Relaxed structures from a DFT study of an O vacancy holding one H in amorphous In-Ga-Zn oxide (In:Ga:Zn = 4:1:1)

They can include metastable forms and reference structures, such as a clean host or a free molecule. Learned potentials proposed many of the starting structures, and made any amorphous part.

A periodic cell (Ga12HIn48O101Zn12, charge +1), relaxed in r2SCAN:
174
Lattice="13.0452 0 0 0 13.0452 0 0 0 13.0452" pbc="T T T"
In 12.521 11.451 0.234
O 9.61 2.438 0.298
O 9.856 5.443 0.341
O 3.27 8.362 0.265
Ga 2.541 12.69 0.329
O 5.416 5.998 0.416
O 7.694 8.001 0.501
O 0.834 9.781 0.537
O 7.034 3.431 0.568
O 12.362 4.341 0.567
O 8.578 11.098 0.642
O 0.374 6.878 0.699
O 6.089 9.922 0.735
In 6.622 12.093 0.696
O 2.537 1.453 0.817
O 10.974 8.303 1.07
Zn 10.635 0.939 1.175
In 4.155 10.111 1.311
O 12.591 1.646 1.411
In 4.365 4.396 1.409
O 2.308 4.656 1.485
O 7.521 0.774 1.646
In 8.771 4.115 1.567
In 11.463 6.216 1.57
O 4.706 12.169 1.653
Zn 6.54 6.848 1.803
In 1.702 7.94 1.944
In 8.03 9.587 1.962
O 1.924 12.178 2.091
Ga 12.342 3.371 2.192
O 11.978 11.18 2.289
Ga 6.476 2.044 2.509
O 4.784 2.694 2.508
In 1.389 1.125 2.612
O 10.586 3.684 2.638
Zn 0.937 10.643 2.56
O 7.943 5.733 2.704
O 2.985 9.455 2.855
O 10.115 0.678 3.022
O 12.843 5.296 3.033
In 11.384 9.13 2.986
O 7.099 11.199 3.147
Ga 1.613 4.844 3.225
O 5.279 5.452 3.154
O 6.886 8.243 3.23
O 7.72 3.235 3.306
O 0.727 2.995 3.389
O 2.322 6.633 3.438
O 10.77 6.983 3.433
O 0.412 8.958 3.398
O 9.369 9.315 3.572
In 4.456 12.741 3.557
In 8.233 12.904 3.658
O 6.147 0.824 4.006
In 11.425 12.351 4.042
Ga 6.784 4.75 4.085
In 8.741 7.128 4.084
O 0.173 0.331 4.246
O 3.029 1.092 4.166
In 9.673 2.856 4.308
Zn 3.998 2.837 4.414
In 6.215 9.749 4.498
In 3.99 6.189 4.591
O 2.739 4.335 4.682
Ga 3.251 9.483 4.662
O 4.435 10.966 4.735
In 11.879 5.82 4.833
O 11.62 10.328 4.963
Zn 12.928 2.369 5.092
O 4.569 8.222 5.152
O 9.596 12.103 5.164
O 8.388 1.431 5.267
O 5.765 3.511 5.28
O 10.117 4.732 5.278
O 7.239 6.04 5.355
O 11.106 2.104 5.614
In 9.559 10.038 5.635
In 1.771 13.017 5.598
In 0.138 9.311 5.865
In 6.479 1.55 6.041
O 12.985 4.376 6.025
O 12.258 7.486 6.027
O 9.236 7.873 6.003
O 2.148 9.377 6.065
O 7.458 10.165 6.067
O 0.994 1.732 6.612
O 5.837 12.651 6.617
O 4.089 5.835 6.689
Zn 4.163 11.711 6.723
In 9.757 0.792 6.76
In 1.859 3.96 6.763
O 3.629 2.859 6.978
In 10.975 3.859 7.049
In 7.8 6.859 7.21
O 11.671 12.996 7.168
In 5.314 4.222 7.27
In 4.142 7.845 7.298
Ga 7.145 11.518 7.258
In 10.808 7.699 7.516
O 4.348 9.972 7.625
O 10.227 9.844 7.722
O 9.365 2.667 7.761
H 2.174 12.571 7.838
O 6.446 2.533 7.908
O 0.144 10.178 7.942
O 8.429 12.679 7.882
Ga 12.803 1.182 8.05
O 10.363 5.641 8
O 6.038 7.712 8.329
Zn 3.084 1.639 8.405
O 7.019 5.233 8.4
O 2.993 12.508 8.357
O 12.132 2.841 8.465
In 11.435 11.411 8.504
In 2.409 10.086 8.58
O 2.566 7.942 8.678
O 8.906 7.747 8.836
O 1.86 4.614 8.886
O 7.197 10.466 8.867
O 12.333 7.554 9.017
O 1.306 1.482 9.233
In 8.424 3.773 9.179
Zn 5.503 9.52 9.332
Ga 8.838 9.526 9.302
O 5.929 0.095 9.614
Ga 5.898 1.909 9.578
O 4.205 2.548 9.715
In 1.251 6.619 9.676
O 12.251 12.949 9.73
Ga 6.46 6.624 9.823
Zn 12.849 9.333 9.817
In 11.078 6.001 9.933
O 9.708 11.143 9.941
In 0.317 3.324 10.04
In 7.865 12.361 9.958
O 3.926 10.212 10.292
O 1.282 10.791 10.264
O 9.951 4.31 10.502
O 5.032 5.587 10.492
In 1.295 12.851 10.47
In 3.334 4.173 10.629
O 7.076 2.922 10.662
O 12.888 5.267 10.788
O 5.827 8.207 11.043
O 8.948 0.658 11.091
Zn 10.962 0.669 11.081
O 7.66 5.967 11.104
O 0.909 8.238 11.076
In 4.75 12.058 11.055
O 8.572 9.158 11.269
O 3.186 0.338 11.447
O 2.551 6.006 11.444
O 12.118 2.223 11.482
O 10.883 7.295 11.491
O 6.663 11.204 11.559
O 1.639 3.295 11.717
O 11.773 10.172 11.659
In 2.265 9.662 11.81
In 6.334 4.551 11.974
In 4.299 7.06 12.021
In 9.8 10.847 12.046
Ga 6.883 9.336 12.145
In 10.847 3.729 12.249
In 9.024 7.121 12.254
O 4.442 3.609 12.44
O 5.858 0.675 12.465
In 7.772 1.702 12.497
In 12.388 8.34 12.545
O 0.812 12.837 12.523
Zn 4.136 1.721 12.584
O 3.372 11.159 12.745
Zn 0.641 1.867 12.783
In 1.122 5.117 12.775
O 10.875 12.634 12.784

A periodic cell (Ga12HIn48O101Zn12, charge +1), relaxed in HSE06:
174
Lattice="13.0452 0 0 0 13.0452 0 0 0 13.0452" pbc="T T T"
O 3.275 8.357 0.248
In 12.518 11.44 0.21
O 9.62 2.432 0.295
Ga 2.515 12.68 0.305
O 9.867 5.443 0.362
O 5.422 5.997 0.423
O 7.082 3.447 0.531
O 7.725 8.007 0.499
O 0.825 9.777 0.509
O 12.363 4.338 0.581
O 8.571 11.074 0.61
O 0.386 6.867 0.697
O 6.099 9.913 0.731
In 6.644 12.091 0.704
O 2.527 1.433 0.817
O 11.008 8.273 1.083
Zn 10.639 0.925 1.17
In 4.167 10.107 1.292
O 12.598 1.638 1.411
In 4.368 4.41 1.406
O 2.316 4.648 1.493
In 8.781 4.114 1.573
In 11.478 6.212 1.58
O 7.539 0.771 1.664
O 4.74 12.141 1.658
Zn 6.566 6.859 1.793
In 1.704 7.923 1.941
In 8.051 9.587 1.957
O 1.915 12.173 2.071
Ga 12.332 3.355 2.198
O 11.989 11.167 2.272
Ga 6.5 2.03 2.533
O 4.825 2.708 2.476
Zn 0.933 10.624 2.523
In 1.372 1.102 2.607
O 10.572 3.64 2.653
O 7.941 5.733 2.709
O 2.994 9.433 2.815
O 10.149 0.609 3.01
O 12.835 5.277 3.05
In 11.399 9.116 2.983
O 7.155 11.201 3.139
Ga 1.605 4.83 3.227
O 5.26 5.449 3.172
O 6.898 8.257 3.234
O 7.723 3.248 3.312
O 0.412 8.933 3.349
O 0.707 2.968 3.397
O 2.314 6.619 3.432
O 10.769 6.962 3.439
In 4.462 12.746 3.534
O 9.388 9.302 3.56
In 8.275 12.897 3.657
O 6.146 0.813 4.009
In 11.455 12.323 4.036
O 3.046 1.11 4.11
Ga 6.772 4.759 4.08
In 8.748 7.127 4.085
O 0.221 0.277 4.285
In 9.656 2.899 4.347
Zn 4.007 2.863 4.352
In 6.235 9.772 4.473
In 3.967 6.192 4.591
Ga 3.242 9.487 4.62
O 2.727 4.332 4.686
O 4.462 10.945 4.657
In 11.888 5.828 4.844
O 11.628 10.312 4.952
Zn 12.915 2.339 5.103
O 4.521 8.22 5.156
O 9.622 12.1 5.169
O 8.384 1.431 5.257
O 5.755 3.494 5.271
O 10.14 4.743 5.303
O 7.259 6.029 5.353
In 1.865 0.054 5.618
O 11.086 2.117 5.619
In 9.562 10.039 5.625
In 0.112 9.319 5.922
In 6.472 1.531 6.034
O 12.983 4.388 6.04
O 12.236 7.499 6.037
O 9.216 7.879 6.001
O 2.1 9.55 5.984
O 7.459 10.195 6.043
O 0.974 1.73 6.639
Zn 4.109 11.7 6.644
O 5.797 12.647 6.626
O 4.128 5.855 6.677
In 9.741 0.807 6.762
In 1.831 3.96 6.778
O 3.589 2.893 7.027
In 10.981 3.864 7.067
In 5.301 4.216 7.244
In 7.771 6.871 7.201
Ga 7.122 11.529 7.25
O 11.634 13.025 7.202
In 4.141 7.859 7.295
In 10.781 7.689 7.524
O 4.325 9.987 7.608
O 10.228 9.847 7.709
O 9.355 2.691 7.768
O 6.399 2.527 7.877
H 2.123 12.556 7.855
O 8.393 12.707 7.868
O 10.378 5.637 8.029
O 0.117 10.194 7.959
Ga 12.782 1.187 8.092
O 6.02 7.714 8.334
O 7.022 5.241 8.396
Zn 3.048 1.687 8.46
O 12.131 2.857 8.482
In 11.424 11.418 8.495
O 2.817 12.44 8.514
O 2.531 7.967 8.625
In 2.434 10.12 8.625
O 8.884 7.764 8.803
O 1.856 4.631 8.895
O 7.194 10.479 8.853
O 12.331 7.541 9.006
In 8.448 3.817 9.19
O 1.284 1.513 9.275
Zn 5.505 9.529 9.33
Ga 8.827 9.534 9.289
O 5.936 0.115 9.643
Ga 5.904 1.926 9.566
In 1.268 6.62 9.678
O 12.272 12.939 9.72
O 4.211 2.551 9.753
Ga 6.454 6.623 9.825
Zn 12.868 9.305 9.804
In 11.109 5.999 9.946
O 9.701 11.148 9.924
In 7.863 12.374 9.946
In 0.315 3.338 10.057
O 3.939 10.223 10.299
O 1.269 10.75 10.301
In 1.333 12.819 10.434
O 9.96 4.334 10.527
O 5.037 5.585 10.507
O 7.091 2.936 10.636
In 3.338 4.174 10.654
O 12.905 5.276 10.794
O 8.945 0.648 11.092
Zn 10.979 0.666 11.084
O 7.654 5.973 11.106
O 0.91 8.212 11.082
O 5.829 8.202 11.053
In 4.764 12.059 11.068
O 8.57 9.16 11.251
O 3.201 0.32 11.463
O 12.112 2.24 11.485
O 2.567 6.002 11.453
O 10.876 7.287 11.494
O 6.661 11.204 11.551
O 1.638 3.312 11.726
O 11.747 10.151 11.682
In 2.251 9.649 11.832
In 6.34 4.547 11.967
In 4.313 7.054 12.03
In 9.795 10.846 12.024
Ga 6.893 9.343 12.14
In 10.846 3.73 12.265
In 9.025 7.106 12.25
O 5.89 0.677 12.493
In 7.785 1.709 12.487
O 4.457 3.608 12.453
In 12.386 8.326 12.543
O 0.805 12.825 12.484
Zn 4.152 1.711 12.612
O 3.363 11.149 12.75
Zn 0.641 1.855 12.773
In 1.127 5.116 12.783
O 10.877 12.617 12.771
